Relaxed surfaces of Fe2RuAl2Si3 (P-1)

Miller indices refer to the conventional cell with roughly a = 4.7 Å, b = 6.3 Å, c = 7.6 Å, alpha = 101.6°, beta = 106.1°, gamma = 101.7°. A slab's termination, or an adsorbate's site, needn't be the most stable one. Unless it was free, the lattice is the bulk crystal's, which may come from another functional.

A (10-1) slab (12 Al, 12 Fe, 6 Ru and 18 Si atoms), relaxed in r2SCAN:
48
Lattice="6.3527 0 0 -2.4682 7.3204 0 0 0 26.4566" pbc="T T F"
Al 0.155 6.517 7.245
Si 0.075 0.477 7.546
Fe 1.422 2.391 7.521
Si -0.522 3.598 7.558
Al 3.758 1.657 7.959
Si 2.294 4.53 8.02
Ru -1.833 5.461 8.217
Fe 2.102 6.776 8.499
Fe 1.872 0.54 9.184
Ru -0.534 1.866 9.518
Si 1.667 2.848 9.798
Al 0.301 5.585 9.783
Si 4.702 3.819 9.893
Si 3.838 6.825 10.092
Al 3.875 0.648 10.507
Fe 2.713 4.778 10.51
Al 1.588 0.612 11.585
Fe 0.273 3.875 11.617
Si 5.512 1.809 11.964
Si 4.598 4.789 12.058
Al 2.683 3.017 12.328
Si 1.277 5.827 12.394
Ru 3.485 6.744 12.604
Fe 3.581 0.779 12.897
Fe 0.877 1.84 13.559
Ru 4.858 3.195 13.852
Si 0.713 4.113 14.061
Al -0.693 6.922 14.127
Si 3.745 5.151 14.397
Si 5.299 0.81 14.492
Fe 1.717 6.064 14.838
Al 2.871 2.007 14.87
Al 0.583 1.971 15.949
Fe -0.723 5.161 15.945
Si 4.505 3.114 16.363
Si 3.641 6.121 16.563
Al 1.689 4.355 16.673
Si 0.323 7.091 16.657
Ru 4.992 0.753 16.937
Fe 2.587 2.079 17.271
Fe -0.112 3.163 17.957
Ru 3.823 4.478 18.239
Si -0.304 5.41 18.435
Al 0.701 0.962 18.496
Fe 3.036 0.227 18.934
Si 4.383 2.142 18.91
Si 2.512 6.341 18.897
Al 1.835 3.422 19.21

A (10-2) slab (16 Al, 16 Fe, 8 Ru and 24 Si atoms), relaxed in r2SCAN:
64
Lattice="6.3527 0 0 2.9371 9.6761 0 0 0 27.5551" pbc="T T F"
Al 3.686 1.176 7.408
Si 2.999 9.574 7.577
Al 5.503 8.2 7.782
Si 4.354 3.706 7.969
Si 1.681 2.968 8.395
Fe 2.695 5.067 8.359
Ru 5.798 2.026 8.517
Fe 1.844 0.658 8.84
Fe 7.433 9.066 8.764
Ru 3.494 7.739 9.072
Si 7.601 6.816 9.229
Si 4.738 5.739 9.337
Fe 6.753 4.664 9.618
Al 3.875 1.339 10.043
Si 6.27 0.152 10.147
Al 5.645 8.595 10.442
Al 2.767 4.268 10.633
Si 5.519 3.039 10.773
Al 1.579 1.828 10.961
Si 3.739 7.045 11.336
Fe 8.093 8.152 11.435
Si 7.103 6.054 11.594
Ru 4.893 5.124 11.817
Fe 3.594 2.519 12.098
Fe 7.248 3.774 12.206
Ru 5.952 1.194 12.409
Si 3.753 0.263 12.657
Fe 5.646 7.853 12.819
Si 3.635 8.879 12.819
Al 2.901 4.505 13.295
Si 5.306 3.285 13.483
Al 1.789 2.039 13.716
Al 8.074 7.403 13.838
Si 4.557 6.157 14.072
Al 6.963 4.936 14.259
Si 6.228 0.563 14.736
Fe 4.217 1.588 14.736
Si 6.111 9.178 14.898
Ru 3.911 8.248 15.146
Fe 2.616 5.668 15.349
Fe 6.269 6.922 15.457
Ru 4.97 4.317 15.738
Si 2.76 3.387 15.961
Fe 1.77 1.289 16.12
Si 6.125 2.396 16.219
Al 8.285 7.613 16.595
Si 4.345 6.403 16.782
Al 7.097 5.174 16.922
Al 4.218 0.846 17.113
Si 3.593 9.289 17.408
Al 5.989 8.102 17.513
Fe 3.11 4.777 17.936
Si 5.125 3.703 18.218
Si 2.262 2.625 18.326
Ru 6.369 1.702 18.483
Fe 8.019 8.783 18.715
Fe 2.43 0.375 18.791
Ru 4.066 7.415 19.038
Fe 7.169 4.374 19.196
Si 8.182 6.473 19.16
Si 5.51 5.736 19.587
Al 4.36 1.242 19.773
Si 3.449 9.544 19.977
Al 6.177 8.266 20.147

A (010) slab (8 Al, 8 Fe, 4 Ru and 12 Si atoms), relaxed in r2SCAN:
32
Lattice="4.665 0 0 2.1086 7.2901 0 0 0 25.5091" pbc="T T F"
Si 2.303 3.778 7.308
Al 0.989 1.405 7.557
Al 5.455 6.585 7.686
Fe 3.317 1.692 7.817
Fe 4.626 4.199 8.054
Si 3.314 5.513 9.383
Si 4.486 2.513 9.694
Ru 2.196 3.357 9.679
Si 2.273 0.875 9.831
Ru 4.603 0.079 9.916
Si 5.592 5.25 10.06
Fe 4.442 6.49 11.546
Fe 3.479 1.817 11.687
Al 1.153 2.444 11.766
Al 3.199 4.309 11.869
Si 6.731 7.166 12.299
Si 5.504 5.219 13.211
Al 2.262 0.786 13.641
Al 4.309 2.651 13.743
Fe 1.983 3.278 13.823
Fe 3.128 5.895 13.964
Si 6.643 7.135 15.45
Ru 5.523 5.015 15.594
Si 3.189 4.22 15.679
Ru 3.265 1.738 15.831
Si 0.975 2.582 15.816
Si 4.256 6.872 16.127
Fe 0.835 0.896 17.456
Fe 2.145 3.403 17.693
Al 2.116 5.8 17.824
Al 4.473 3.69 17.953
Si 3.158 1.317 18.202

A (011) slab (12 Al, 12 Fe, 6 Ru and 18 Si atoms), relaxed in r2SCAN:
48
Lattice="4.665 0 0 0.8186 10.7982 0 0 0 25.825" pbc="T T F"
Al 3.25 8.103 7.262
Si 2.362 4.042 7.364
Si 0.94 9.524 7.71
Ru 4.716 3.719 7.916
Al 1.006 6.304 7.912
Fe 3.178 10.451 8.063
Si 1.217 1.716 8.365
Fe 3.33 5.912 8.372
Si 3.519 1.838 8.935
Fe 1.976 8.23 9.372
Al 4.338 7.694 9.694
Fe 2.382 3.678 9.769
Ru 0.883 10.788 9.778
Si 4.6 4.627 10.023
Si 3.16 10.083 10.346
Al 2.164 6.154 10.579
Al 1.141 1.981 11.171
Si 0.996 8.883 11.432
Si 3.407 3.459 11.823
Ru 3.291 8.186 11.942
Al 3.691 0.489 12.033
Fe 1.034 4.518 12.065
Fe 2.171 10.646 12.411
Si 4.559 6.391 12.627
Si 2.167 6.459 13.199
Fe 4.555 2.205 13.415
Al 2.217 1.564 13.792
Fe 1.027 8.332 13.76
Ru 3.435 4.665 13.884
Si 3.319 9.392 14.002
Si 1.065 3.968 14.393
Al 0.102 0.071 14.655
Al 4.563 6.697 15.246
Si 3.567 2.768 15.48
Si 2.127 8.224 15.803
Ru 1.179 2.062 16.047
Al 2.389 5.157 16.132
Fe 4.344 9.173 16.056
Fe 4.75 4.621 16.453
Si 2.389 0.214 16.89
Si 0.026 0.336 17.461
Fe 3.396 6.939 17.454
Fe 3.548 2.399 17.762
Al 1.056 6.547 17.914
Ru 2.01 9.131 17.909
Si 1.121 3.328 18.115
Si 4.364 8.809 18.461
Al 3.476 4.748 18.563
